Relaxed structures from a DFT study of the reaction Ru(acac)2(CO)2* → Ru(CH3C(O)CHC(CH2)O)(acac)(CO)2* + H* on Ru(0001) precovered with 12.6 Si per nm²

They can include metastable forms and reference structures, such as a clean host or a free molecule. Learned potentials proposed many of the starting structures, and made any amorphous part.

A slab (Ru100Si20), relaxed in rev-vdW-DF2 with the first 50 atoms held:
120
Lattice="13.5531 0 0 -6.7765 11.7373 0 0 0 27.5" pbc="T T F"
Ru 0 1.565 6
Ru 2.711 1.565 6
Ru 5.421 1.565 6
Ru 8.132 1.565 6
Ru 10.842 1.565 6
Ru -1.355 3.912 6
Ru 1.355 3.912 6
Ru 4.066 3.912 6
Ru 6.777 3.912 6
Ru 9.487 3.912 6
Ru -2.711 6.26 6
Ru 0 6.26 6
Ru 2.711 6.26 6
Ru 5.421 6.26 6
Ru 8.132 6.26 6
Ru -4.066 8.607 6
Ru -1.355 8.607 6
Ru 1.355 8.607 6
Ru 4.066 8.607 6
Ru 6.776 8.607 6
Ru -5.421 10.955 6
Ru -2.711 10.955 6
Ru 0 10.955 6
Ru 2.711 10.955 6
Ru 5.421 10.955 6
Ru 1.355 0.782 8.138
Ru 4.066 0.782 8.138
Ru 6.777 0.782 8.138
Ru 9.487 0.782 8.138
Ru 12.198 0.782 8.138
Ru 0 3.13 8.138
Ru 2.711 3.13 8.138
Ru 5.421 3.13 8.138
Ru 8.132 3.13 8.138
Ru 10.843 3.13 8.138
Ru -1.355 5.477 8.138
Ru 1.355 5.477 8.138
Ru 4.066 5.477 8.138
Ru 6.777 5.477 8.138
Ru 9.487 5.477 8.138
Ru -2.711 7.825 8.138
Ru 0 7.825 8.138
Ru 2.711 7.825 8.138
Ru 5.421 7.825 8.138
Ru 8.132 7.825 8.138
Ru -4.066 10.172 8.138
Ru -1.355 10.172 8.138
Ru 1.355 10.172 8.138
Ru 4.066 10.172 8.138
Ru 6.777 10.172 8.138
Ru 5.421 1.589 10.227
Ru -1.356 3.914 10.241
Ru 1.363 3.917 10.246
Ru 6.755 3.897 10.249
Ru 9.481 3.917 10.246
Ru 5.422 6.242 10.247
Ru 2.711 6.26 10.239
Ru 8.132 6.258 10.238
Ru -4.055 8.618 10.228
Ru 1.347 8.618 10.228
Ru 4.065 8.607 10.238
Ru 6.779 8.606 10.238
Ru -2.687 10.925 10.248
Ru -0.022 10.924 10.246
Ru 5.422 10.961 10.239
Ru 0.002 1.556 10.25
Ru 2.713 1.573 10.251
Ru 8.129 1.573 10.252
Ru 10.842 1.558 10.25
Ru 4.091 3.894 10.251
Ru -2.716 6.273 10.264
Ru 0.007 6.272 10.263
Ru -1.355 8.639 10.265
Ru -5.408 10.954 10.256
Ru 2.698 10.955 10.254
Ru 4.07 0.803 12.312
Ru 6.777 0.8 12.312
Ru 5.425 7.813 12.341
Ru 1.34 0.79 12.392
Ru 9.51 0.788 12.393
Ru 12.201 0.764 12.433
Ru 0.026 3.145 12.36
Ru 2.713 3.099 12.38
Ru 8.134 3.101 12.381
Ru 10.82 3.143 12.363
Ru -1.352 5.454 12.358
Ru 1.345 5.496 12.415
Ru 4.088 5.462 12.365
Ru 6.76 5.463 12.365
Ru 9.503 5.495 12.414
Ru -2.747 7.827 12.397
Ru 0.043 7.826 12.396
Ru 2.722 7.819 12.364
Ru 8.128 7.818 12.363
Ru -4.07 10.152 12.389
Ru 1.366 10.152 12.39
Ru 4.072 10.168 12.36
Ru 6.776 10.17 12.366
Ru 5.422 3.114 12.928
Ru -1.35 10.179 12.9
Si -3.009 11.248 14.343
Si 0.301 11.249 14.345
Si 7.06 2.05 14.389
Si 3.788 2.052 14.392
Si 1.34 2.636 14.419
Si 9.503 2.646 14.424
Si -2.574 4.592 14.407
Si -0.129 4.587 14.406
Si 5.423 5.049 14.403
Si 3.16 6.429 14.408
Si 7.683 6.429 14.411
Si -1.352 8.248 14.369
Si 4.177 8.627 14.367
Si 6.664 8.622 14.37
Si -5.426 10.563 14.44
Si 2.722 10.573 14.434
Si -0.043 0.725 14.52
Si 10.888 0.738 14.521
Si -3.49 6.793 14.511
Si 0.783 6.793 14.51
